Relaxed structures from a DFT study of these cases:
- an O vacancy with 2 N in place of 2 O beside it near the interface of amorphous Al2O3 on amorphous InGaZnO4
- an O vacancy near the interface of amorphous Al2O3 on amorphous InGaZnO4

They can include metastable forms and reference structures, such as a clean host or a free molecule. Learned potentials proposed many of the starting structures, and made any amorphous part.

A periodic cell (Al52Ga20In20N2O155Zn20, charge +2), relaxed in r2SCAN:
269
Lattice="11 0 0 0 11 0 0 0 25.6374" pbc="T T T"
O 7.542 9.443 0.226
O 0.24 9.866 0.23
Ga 8.272 3.749 0.334
In 2.541 3.909 0.535
O 5.638 7.139 0.625
Zn 3.518 0.506 0.712
Zn 6.97 0.218 0.754
Ga 5.653 5.261 1.109
O 8.94 5.326 1.096
In 3.53 7.48 1.105
O 1.351 7.684 1.138
In 9.381 9.048 1.051
O 5.822 3.18 1.202
In 10.926 6.101 1.167
O 3.801 5.349 1.346
O 9.067 2.653 1.606
Zn 10.973 2.857 1.631
O 3.306 9.779 1.627
O 0.362 0.932 1.724
O 3.049 2.158 1.679
Zn 1.426 9.614 1.84
O 0.917 4.441 2.175
O 5.797 0.259 2.397
O 8.736 10.595 2.427
O 9.618 7.523 2.534
Ga 5.768 2.092 2.614
O 6.364 5.535 2.876
Zn 8.418 5.811 2.959
Ga 10.315 0.278 3.075
O 4.265 7.67 3.109
Ga 2.816 1.999 3.48
Zn 8.84 2.868 3.512
O 0.363 9.716 3.492
In 4.223 9.855 3.531
O 1.02 6.687 3.718
O 7.146 2.089 3.844
O 4.567 2.671 3.93
Zn 4.964 4.68 3.993
Ga 1.315 4.85 3.984
Ga 10.709 7.966 3.966
In 7.32 10.903 4.13
O 2.878 0.35 4.238
O 9.358 4.549 4.243
Zn 2.836 7.101 4.29
In 5.991 7.301 4.319
O 1.588 2.996 4.362
O 10.082 1.455 4.468
O 5.979 9.363 4.503
O 3.188 5.175 4.6
O 7.902 6.878 4.983
O 2.909 8.812 5.149
Zn 1.538 10.162 5.064
O 8.732 10.057 5.444
Ga 5.707 2.438 5.529
O 6.166 4.243 5.555
Zn 0.133 2.941 5.679
O 10.632 8.149 5.765
O 6.535 0.884 5.943
O 0.852 4.913 5.934
In 8.289 4.976 5.949
O 5.04 6.819 6.175
In 9.723 0.553 6.445
In 2.79 4.104 6.449
In 8.625 8.234 6.544
O 4.146 2.409 6.651
Zn 0.288 6.564 6.719
O 0.763 10.756 6.752
O 9.723 2.637 7.018
In 3.841 8.297 6.955
Zn 2.757 0.938 7.082
O 1.518 2.53 7.189
O 9.407 6.324 7.343
O 4.114 10.398 7.322
Zn 5.704 5.399 7.384
O 1.693 7.717 7.631
In 6.33 10.833 7.676
O 7.46 4.464 7.807
O 7.031 8.825 7.778
Ga 0.752 9.323 7.934
O 8.418 0.433 8.117
O 4.01 4.584 8.137
In 8.088 2.569 8.509
Ga 4.391 2.696 8.603
O 6.074 1.908 8.661
O 10.088 9.081 8.745
In 0.256 3.041 8.791
Zn 8.674 5.535 8.98
O 3.308 1.152 9.122
O 4.193 8.319 9.066
Ga 3.858 10.215 9.24
O 5.952 6.088 9.356
O 1.926 9.765 9.376
O 10.922 1.162 9.637
O 9.466 3.817 9.636
Zn 2.135 7.659 9.594
In 6.313 8.17 9.626
O 5.69 10.41 9.808
O 1.68 3.924 10.016
In 9.349 10.9 9.951
Zn 1.637 0.537 10.12
Ga 4.448 5.286 10.087
O 8.277 7.054 10.216
Ga 9.915 7.933 10.284
O 4.47 3.426 10.399
O 0.405 6.933 10.415
Zn 6.128 1.276 10.553
O 8.075 1.496 10.563
O 3.084 6.437 10.714
Ga 2.84 3.025 11.233
Zn 7.149 5.842 11.424
O 9.661 9.42 11.41
In 1.153 5.346 11.59
O 2.192 1.397 11.717
In 9.239 2.787 11.683
O 3.455 9.404 11.782
O 5.27 5.866 11.894
Ga 4.221 7.513 11.877
O 5.936 8.455 11.883
O 5.232 1.338 12.227
O 10.995 3.608 12.268
O 8.189 4.542 12.285
Zn 4.991 10.439 12.383
O 2.744 4.235 12.598
O 10.13 0.976 12.798
Ga 0.948 1.267 13.042
Ga 9.939 9.278 13.24
Ga 2.357 9.136 13.277
Zn 4.305 4.938 13.372
O 3.275 7.363 13.431
O 0.597 8.362 13.403
O 8.458 7.969 13.521
O 0.49 5.664 13.631
Ga 6.681 8.54 13.607
Ga 5.964 2.172 13.659
O 7.822 2.271 13.698
O 1.601 10.762 13.88
Al 0.119 3.997 14.019
O 5.963 4.013 14.037
Al 7.879 4.128 13.975
O 6.34 10.307 13.975
O 0.955 2.477 14.392
Al 0.703 7.051 14.623
In 9.339 1.192 14.822
O 9.515 3.796 14.851
O 7.642 5.665 14.896
O 9.661 10.106 14.852
O 5.786 7.661 15.039
O 3.227 9.249 15.049
Al 8.609 7.105 15.085
Al 3.745 7.514 15.239
O 5.269 1.481 15.26
O 4.213 5.714 15.292
Al 6.229 0.02 15.604
Al 5.967 5.501 15.626
O 10.271 7.339 15.613
Al 2.04 10.433 15.592
O 2.052 6.779 15.685
O 3.101 3.414 15.793
Al 1.512 2.516 16.091
O 0.737 4.285 16.126
Al 2.566 5.088 16.067
O 7.744 0.726 16.24
O 2.33 0.978 16.292
O 8.179 8.413 16.251
Al 9.952 9.036 16.324
Al 4.58 2.694 16.387
O 0.679 9.598 16.401
O 10.5 1.907 16.564
Al 10.048 3.67 16.64
O 5.714 4.015 16.686
Al 6.5 8.176 16.749
O 5.602 9.789 16.697
O 6.607 6.38 17.177
O 4.043 7.684 17.251
N 8.48 4.302 17.578
O 2.64 5.21 17.849
Al 4.319 9.317 17.801
O 2.869 10.185 17.752
Al 7.879 1.253 17.918
O 4.379 1.878 17.924
O 1.671 2.533 18.034
Al 6.701 4.549 18.014
Al 2.719 1.026 18.145
Al 1.184 9.553 18.095
O 7.795 3.016 18.247
Al 2.894 6.862 18.34
O 10.197 9.037 18.381
O 10.551 3.467 18.53
Al 10.945 1.726 18.597
Al 1.284 4.254 18.619
O 1.495 7.908 18.625
O 6.699 8.482 18.594
O 6.5 0.465 18.685
O 9.351 0.743 18.737
O 0.905 0.154 18.819
O 0.197 5.696 18.802
Al 7.274 6.845 18.933
Al 9.571 4.921 19.124
O 9 6.705 19.07
Al 10.742 7.365 19.16
Al 5.136 1.432 19.503
N 6.442 5.392 19.609
O 4.561 9.308 19.631
Al 9.482 10.209 19.6
Al 6.398 9.92 19.715
O 3.375 0.895 19.91
O 3.695 6.634 19.962
O 1.94 4.199 20.334
O 0.471 1.87 20.433
O 6.005 2.634 20.546
O 7.993 9.998 20.47
Al 0.94 0.161 20.719
Al 4.737 7.854 20.765
O 2.057 9.741 20.818
O 5.569 0.186 20.894
O 9.659 4.674 20.88
O 0.029 7.452 20.918
Al 6.023 4.377 20.99
O 10.43 10.286 21.04
Al 3.743 10.479 20.967
Al 2.979 5.43 21.079
O 6.285 8.416 21.378
Al 1.289 2.976 21.462
O 4.337 4.472 21.729
Al 1.582 8.172 21.746
Al 10.991 5.769 21.756
Al 6.598 1.503 21.897
O 3.565 8.272 22.024
O 1.792 6.294 22.05
Al 7.548 9.457 22.108
O 8.239 2.262 22.292
Al 8.828 4.172 22.393
O 7.119 4.769 22.393
O 0.949 0.398 22.534
O 2.62 2.407 22.547
O 0.394 3.987 22.581
O 3.833 10.917 22.778
Al 10.55 10.19 22.862
Al 4.09 3.251 22.999
O 9.724 5.913 23.03
O 9.031 9.011 22.975
O 6.918 10.94 22.978
O 5.567 2.279 23.167
Al 2.405 0.79 23.33
O 0.717 8.804 23.255
O 4.97 6.388 23.527
Al 4.095 7.858 23.65
Al 6.522 5.724 23.765
Al 9.235 7.409 23.773
Al 5.304 10.781 23.791
Al 8.735 1.733 23.922
O 9.973 0.485 24.193
O 9.305 3.534 24.203
O 7.533 7.132 24.205
O 5.319 9.062 24.237
Al 0.101 3.906 24.305
O 4.04 3.401 24.743
O 2.781 7.995 24.771
O 2.118 0.473 24.99
Al 1.003 8.349 25.011
Al 5.696 2.567 25.076
O 6.659 4.584 25.145
O 7.491 1.915 25.193
O 0.983 5.117 25.198
O 10.239 7.611 25.219
Al 6.521 8.196 25.22
O 5.188 0.742 25.287
O 0.564 2.536 25.314
Al 0.409 0.7 25.508

A periodic cell (Al52Ga20In20N2O155Zn20, charge +2), relaxed in r2SCAN:
269
Lattice="11 0 0 0 11 0 0 0 25.6374" pbc="T T T"
O 7.585 9.507 0.226
O 0.249 9.904 0.231
Ga 8.271 3.803 0.382
In 2.546 3.959 0.541
Zn 3.504 0.539 0.692
O 5.711 7.189 0.666
Zn 6.966 0.245 0.767
In 3.587 7.55 0.989
In 9.406 9.076 1.046
Ga 5.663 5.305 1.146
O 8.985 5.352 1.138
In 10.959 6.143 1.127
O 1.412 7.709 1.053
O 5.834 3.193 1.219
O 3.811 5.422 1.307
O 9.062 2.67 1.611
Zn 10.969 2.904 1.599
O 3.328 9.799 1.585
O 0.37 0.982 1.71
O 3.055 2.19 1.665
Zn 1.451 9.612 1.819
O 0.939 4.474 2.148
O 5.811 0.273 2.406
O 9.658 7.557 2.525
O 8.766 10.609 2.452
Ga 5.787 2.106 2.629
O 6.383 5.541 2.903
Zn 8.463 5.848 2.992
Ga 10.35 0.304 3.069
O 4.293 7.702 3.057
Ga 2.829 2.019 3.466
Zn 8.856 2.875 3.523
O 0.401 9.737 3.478
In 4.254 9.87 3.495
O 1.042 6.71 3.679
O 7.162 2.094 3.86
O 4.58 2.682 3.936
Zn 4.988 4.689 4.026
Ga 1.337 4.872 3.967
Ga 10.739 7.992 3.964
In 7.349 10.91 4.145
O 2.902 0.361 4.202
Zn 2.864 7.123 4.216
O 1.599 3.019 4.341
O 9.381 4.549 4.264
In 6.006 7.319 4.299
O 10.104 1.465 4.475
O 5.998 9.377 4.5
O 3.206 5.198 4.594
O 7.924 6.887 4.972
O 2.937 8.818 5.123
Zn 1.578 10.179 5.051
Ga 5.721 2.434 5.537
O 8.752 10.064 5.468
O 6.183 4.239 5.572
Zn 0.132 2.969 5.66
O 10.65 8.154 5.764
O 0.869 4.93 5.916
O 6.559 0.889 5.962
In 8.291 4.983 5.958
O 5.079 6.827 6.169
In 2.802 4.115 6.445
In 9.75 0.562 6.458
O 4.154 2.411 6.646
In 8.639 8.241 6.554
Zn 0.299 6.567 6.718
O 0.796 10.759 6.743
In 3.863 8.301 6.929
O 9.733 2.645 7.023
Zn 2.762 0.945 7.07
O 1.52 2.541 7.166
O 9.414 6.33 7.35
O 4.139 10.403 7.31
Zn 5.71 5.409 7.398
O 1.721 7.712 7.614
In 6.346 10.842 7.7
O 7.464 4.463 7.818
O 7.054 8.836 7.815
Ga 0.774 9.312 7.913
O 8.433 0.437 8.128
O 4.026 4.575 8.144
In 8.092 2.566 8.519
Ga 4.397 2.693 8.601
O 6.078 1.901 8.687
O 10.104 9.08 8.719
In 0.267 3.038 8.779
Zn 8.669 5.529 8.985
O 4.2 8.324 9.048
O 3.303 1.155 9.098
Ga 3.864 10.222 9.219
O 5.953 6.095 9.37
O 1.941 9.761 9.359
O 10.913 1.16 9.628
O 9.48 3.817 9.635
Zn 2.188 7.655 9.581
In 6.304 8.171 9.648
O 5.67 10.422 9.851
O 1.721 3.899 9.989
In 9.345 10.893 9.968
Zn 1.631 0.53 10.086
Ga 4.484 5.26 10.12
O 8.294 7.034 10.23
Ga 9.939 7.913 10.234
O 4.487 3.395 10.414
O 0.436 6.921 10.362
Zn 6.115 1.318 10.612
O 8.072 1.493 10.578
O 3.119 6.422 10.723
Ga 2.842 2.988 11.239
O 9.658 9.374 11.389
In 1.18 5.334 11.544
Zn 7.201 5.875 11.492
O 2.216 1.34 11.695
In 9.279 2.785 11.662
O 3.439 9.353 11.817
O 5.305 5.838 11.939
Ga 4.234 7.485 11.916
O 5.928 8.462 11.925
O 0.064 3.559 12.209
O 5.212 1.307 12.304
O 8.126 4.453 12.299
Zn 4.994 10.401 12.357
O 2.76 4.211 12.593
O 10.132 0.975 12.771
Ga 0.96 1.192 13.01
Ga 9.898 9.123 13.205
Ga 2.356 9.076 13.315
Zn 4.312 4.902 13.39
O 0.588 8.299 13.396
O 0.473 5.634 13.546
O 3.281 7.317 13.46
O 8.389 7.844 13.48
O 7.763 2.184 13.744
Ga 6.64 8.54 13.687
Ga 5.918 2.046 13.806
O 1.586 10.702 13.897
Al 0.227 3.939 13.967
Al 7.876 4.014 13.988
O 6.346 10.316 14.06
O 5.921 3.906 14.208
O 1.088 2.414 14.323
Al 0.684 6.973 14.6
O 9.567 3.702 14.715
In 9.309 1.078 14.765
O 9.598 9.995 14.779
O 7.623 5.52 14.949
Al 8.565 6.98 15.045
O 5.708 7.708 15.078
O 3.177 9.182 15.131
O 4.19 5.613 15.316
Al 3.756 7.437 15.265
O 5.276 1.409 15.463
O 10.231 7.242 15.576
Al 1.967 10.366 15.614
Al 5.914 5.195 15.673
O 2.029 6.704 15.662
Al 6.285 10.952 15.729
O 3.082 3.323 15.91
O 0.732 4.237 15.914
Al 1.503 2.402 16.068
Al 2.499 5.005 16.063
O 8.133 8.299 16.181
O 7.827 0.668 16.264
Al 9.864 8.953 16.274
O 2.325 0.869 16.389
O 0.579 9.536 16.382
O 10.643 1.826 16.471
Al 10.082 3.546 16.453
Al 4.489 2.568 16.587
Al 6.519 8.022 16.828
O 5.623 9.739 16.851
O 8.315 3.31 17.014
O 5.558 3.919 16.999
O 6.45 6.239 17.094
O 3.938 7.596 17.277
Al 7.934 1.666 17.785
Al 4.21 9.242 17.76
O 2.397 5.191 17.855
O 2.72 10.031 17.889
O 4.176 1.764 18.148
O 1.582 2.491 18.081
Al 0.993 9.453 18.093
Al 6.41 4.897 18.24
Al 2.558 0.883 18.293
O 10.502 3.679 18.251
Al 2.734 6.829 18.342
O 10.054 9.033 18.387
O 6.577 0.782 18.536
Al 10.914 1.776 18.543
N 7.883 3.714 18.475
O 1.223 7.742 18.54
O 6.932 8.48 18.573
O 9.295 0.989 18.707
O 0.719 0.09 18.773
Al 1.264 4.187 18.805
O 8.949 6.481 19.011
Al 10.597 7.264 19.23
Al 9.376 4.679 19.257
Al 6.438 10.122 19.363
Al 5.287 1.597 19.484
O 4.735 9.246 19.51
Al 9.499 10.41 19.524
O 0.194 5.523 19.609
Al 7.45 7.174 19.665
N 6.13 5.85 19.85
O 3.516 6.663 19.944
O 2.877 0.616 20.139
O 7.938 10.183 20.334
O 0.405 1.937 20.358
O 2.131 4.043 20.383
Al 5.015 7.585 20.515
Al 1.086 0.158 20.647
O 5.971 2.833 20.577
O 5.499 0.304 20.699
O 1.959 9.442 20.847
O 9.353 4.509 20.968
O 10.613 7.535 20.974
Al 3.703 10.154 21.002
O 10.427 10.394 20.992
Al 5.909 4.556 21.129
Al 2.876 5.479 21.103
O 6.793 8.043 21.172
Al 1.315 2.892 21.481
Al 10.83 5.668 21.556
Al 1.131 8.139 21.704
O 4.193 8.466 21.837
Al 6.545 1.539 21.891
O 4.253 4.598 21.856
O 1.625 6.404 21.936
Al 7.6 9.485 21.946
O 8.155 2.27 22.369
O 0.987 0.43 22.461
O 0.391 3.999 22.499
Al 8.685 4.157 22.524
O 7.018 4.812 22.505
O 2.621 2.421 22.625
Al 10.514 10.307 22.809
O 3.835 10.865 22.767
O 6.814 10.896 22.816
O 9.008 9.094 22.929
O 9.685 5.908 22.988
Al 4.062 3.297 23.054
O 5.518 2.281 23.17
O 0.581 8.863 23.25
Al 2.436 0.771 23.299
Al 4.163 7.987 23.533
O 4.95 6.465 23.63
Al 9.258 7.459 23.708
Al 5.295 10.794 23.779
Al 6.499 5.813 23.869
Al 8.735 1.769 23.968
O 9.99 0.54 24.169
O 9.297 3.561 24.23
Al 0.115 3.951 24.242
O 7.567 7.189 24.224
O 5.349 9.113 24.302
O 2.781 8.11 24.609
O 4.069 3.446 24.789
O 2.115 0.489 24.962
Al 1.005 8.405 24.964
Al 5.683 2.564 25.103
O 7.474 1.919 25.206
O 6.693 4.65 25.215
O 1.004 5.146 25.154
O 10.245 7.638 25.191
Al 6.566 8.252 25.239
O 5.183 0.757 25.281
O 0.556 2.577 25.28
Al 0.424 0.742 25.5

A periodic cell (Al52Ga20In20N2O155Zn20, charge +1, net moment 1 μB), relaxed in r2SCAN:
269
Lattice="11 0 0 0 11 0 0 0 25.6374" pbc="T T T"
O 7.633 9.444 0.206
Ga 8.335 3.767 0.345
O 0.29 9.874 0.307
In 2.619 3.925 0.494
O 5.742 7.153 0.629
Zn 3.579 0.49 0.727
Zn 7.027 0.185 0.792
Ga 5.727 5.266 1.123
O 9.04 5.338 1.073
In 0.01 6.11 1.093
In 3.623 7.494 1.087
O 1.429 7.684 1.104
In 9.449 9.039 1.063
O 5.888 3.155 1.21
O 3.874 5.368 1.312
O 3.097 2.172 1.629
O 9.12 2.673 1.611
Zn 0.025 2.888 1.613
O 3.382 9.741 1.597
O 0.405 0.974 1.747
Zn 1.512 9.585 1.883
O 0.994 4.463 2.113
O 5.83 0.235 2.378
O 9.7 7.505 2.514
O 8.806 10.573 2.476
Ga 5.843 2.061 2.619
O 6.452 5.525 2.876
Zn 8.507 5.791 2.951
Ga 10.387 0.283 3.11
O 4.371 7.668 3.096
Ga 2.874 2.004 3.434
Zn 8.894 2.834 3.535
O 0.419 9.703 3.492
In 4.333 9.85 3.503
O 1.136 6.705 3.666
O 7.213 2.028 3.845
O 4.626 2.649 3.906
Ga 1.385 4.862 3.929
Zn 5.046 4.665 3.998
Ga 10.791 7.932 3.959
O 2.925 0.323 4.108
O 9.382 4.53 4.247
In 7.452 10.9 4.237
O 1.628 2.992 4.301
Zn 2.95 7.095 4.307
In 6.095 7.311 4.325
O 10.117 1.43 4.519
O 3.248 5.154 4.54
O 6.085 9.373 4.493
O 7.984 6.893 5.032
Zn 1.636 10.158 5.023
O 3.018 8.824 5.133
Ga 5.717 2.397 5.548
O 6.208 4.196 5.545
Zn 0.119 2.929 5.614
O 8.83 10.086 5.604
O 10.708 8.091 5.746
O 0.867 4.899 5.849
O 6.613 0.89 6.005
In 8.324 4.976 5.972
O 5.062 6.804 6.12
In 2.793 4.053 6.36
O 4.115 2.326 6.574
In 9.824 0.538 6.67
Zn 0.33 6.515 6.729
In 8.742 8.239 6.666
O 0.896 10.74 6.721
O 9.701 2.658 7.017
In 3.939 8.303 6.962
Zn 2.727 0.913 7.094
O 1.484 2.534 7.136
O 4.163 10.399 7.344
Zn 5.659 5.387 7.372
O 9.453 6.259 7.386
O 1.81 7.652 7.591
O 7.432 4.468 7.807
O 7.027 8.815 7.809
In 6.384 10.842 7.754
Ga 0.851 9.256 7.856
O 3.979 4.525 8.022
O 8.442 0.434 8.311
In 8.052 2.588 8.505
Ga 4.359 2.732 8.537
O 10.14 8.92 8.456
O 6.028 1.93 8.623
In 0.244 3.089 8.737
Zn 8.534 5.561 9.027
O 3.29 1.198 9.105
O 4.207 8.335 9.096
Ga 3.857 10.226 9.245
O 5.922 6.129 9.256
O 1.939 9.756 9.337
O 10.932 1.105 9.351
O 9.476 3.869 9.623
Zn 2.23 7.574 9.563
In 6.319 8.167 9.668
O 5.649 10.47 9.88
Zn 1.604 0.543 10.038
O 1.639 3.929 10.022
Ga 9.98 7.949 10.053
O 8.309 7.112 10.216
In 9.35 0.203 10.314
Ga 4.677 5.318 10.303
O 4.493 3.45 10.39
O 0.458 6.935 10.373
Zn 5.995 1.417 10.559
O 7.925 1.741 10.589
O 3.173 6.402 10.767
Ga 2.836 3.029 11.184
O 9.765 9.401 11.221
In 9.181 3.023 11.631
In 1.145 5.338 11.607
O 2.128 1.412 11.653
O 3.371 9.426 11.802
Ga 4.199 7.575 11.923
O 5.864 8.551 11.947
O 5.41 5.974 12
Zn 7.532 6.411 12.006
O 5.141 1.34 12.268
O 0.012 3.554 12.34
Zn 4.996 10.422 12.32
O 10.023 1.008 12.367
O 8.147 4.652 12.355
O 2.738 4.197 12.595
Ga 0.796 1.295 12.888
Ga 9.769 9.05 13.036
O 8.258 7.916 13.179
Zn 4.27 4.983 13.331
Ga 2.235 9.15 13.259
O 3.191 7.394 13.435
O 0.487 8.324 13.385
O 0.391 5.633 13.587
Ga 5.9 2.115 13.713
O 7.753 2.276 13.666
Ga 6.637 8.571 13.755
O 1.42 10.779 13.806
Al 7.787 4.129 13.992
Al -0.001 3.986 14.117
O 5.857 3.974 14.111
O 6.282 10.342 14.074
O 0.523 2.239 14.446
O 9.475 10.132 14.515
Al 0.545 7.008 14.597
In 9.327 1.275 14.757
O 7.514 5.668 14.844
O 9.353 3.766 14.913
O 5.597 7.752 15.098
O 2.977 9.252 15.112
Al 3.614 7.521 15.232
O 4.074 5.698 15.276
O 5.258 1.5 15.364
O 10.084 7.334 15.512
Al 1.761 10.457 15.541
Al 5.823 5.395 15.552
Al 6.221 0.033 15.703
O 1.913 6.774 15.66
O 2.953 3.369 15.806
O 0.639 4.274 15.917
Al 9.723 9.053 15.91
Al 2.385 5.06 16.038
Al 8.484 6.598 16.048
Al 1.293 2.502 16.128
O 7.809 0.685 16.228
O 2.102 0.95 16.331
O 8.067 8.406 16.277
Al 4.466 2.72 16.424
O 0.343 9.691 16.409
O 10.395 2.022 16.708
Al 9.799 3.796 16.762
O 5.551 4.066 16.811
Al 6.381 8.12 16.832
O 5.538 9.819 16.829
O 6.644 6.308 16.976
O 3.933 7.679 17.26
N 9.153 5.479 17.373
O 7.954 3.292 17.626
Al 4.122 9.345 17.748
Al 7.904 1.511 17.812
O 2.649 10.152 17.825
O 4.222 1.845 17.918
Al 6.77 4.706 17.947
O 2.323 5.273 17.852
O 1.575 2.596 18.071
Al 0.906 9.58 18.119
Al 2.552 1.024 18.174
Al 2.752 6.889 18.339
O 10.526 3.719 18.525
O 6.501 0.683 18.565
Al 10.851 1.888 18.629
O 1.319 7.879 18.621
O 6.698 8.426 18.629
O 10.207 9.145 18.765
O 0.79 0.249 18.854
O 9.242 0.98 18.856
Al 1.26 4.243 18.865
Al 9.513 5.085 19.311
Al 6.392 10.094 19.432
Al 5.07 1.52 19.469
N 6.52 5.478 19.577
Al 10.719 7.559 19.554
O 4.568 9.361 19.567
O 9.04 6.891 19.7
Al 7.317 7.116 19.711
Al 9.44 10.437 19.692
O 0.222 5.679 19.821
O 3.692 6.669 19.901
O 3.299 0.963 19.952
O 0.488 2.027 20.427
O 2.213 4.119 20.392
O 7.893 10.02 20.391
O 6.052 2.648 20.51
Al 4.77 7.89 20.634
Al 0.932 0.29 20.733
O 8.981 4.184 20.665
O 5.553 0.208 20.773
O 2.063 9.843 20.874
Al 6.206 4.382 20.956
Al 3.752 10.542 20.959
Al 3.141 5.446 21.096
O 10.349 10.558 21.149
O 0.175 7.748 21.232
O 6.494 8.02 21.221
Al 1.406 2.99 21.514
O 4.505 4.511 21.732
Al 0.251 5.925 21.715
Al 6.63 1.458 21.855
Al 1.737 8.338 21.875
O 3.74 8.377 21.99
Al 7.575 9.389 22.018
O 2.003 6.382 22.076
Al 8.809 4.093 22.346
O 8.239 2.142 22.353
O 0.993 0.59 22.536
O 0.419 4.084 22.474
O 7.119 4.727 22.479
O 2.706 2.493 22.642
O 9.758 5.934 22.762
O 3.867 10.955 22.775
O 9.069 9.009 22.902
Al 10.59 10.289 22.898
O 6.868 10.822 22.858
Al 4.229 3.292 22.997
O 5.616 2.2 23.16
O 0.867 9.038 23.346
Al 2.464 0.849 23.363
O 5.008 6.377 23.595
Al 4.175 7.86 23.64
Al 9.309 7.389 23.656
Al 6.565 5.72 23.807
Al 5.335 10.778 23.78
Al 8.797 1.734 23.962
O 9.365 3.543 24.159
Al 0.164 3.901 24.229
O 7.616 7.124 24.169
O 5.399 9.05 24.218
O 10.021 0.476 24.253
O 4.172 3.433 24.744
O 2.848 8.014 24.735
O 2.167 0.461 25.01
Al 1.078 8.411 25.028
Al 5.759 2.519 25.097
O 1.058 5.107 25.118
O 10.333 7.608 25.108
O 7.548 1.894 25.214
O 6.753 4.61 25.199
Al 6.616 8.194 25.199
O 5.244 0.712 25.29
O 0.606 2.537 25.269
Al 0.468 0.706 25.549
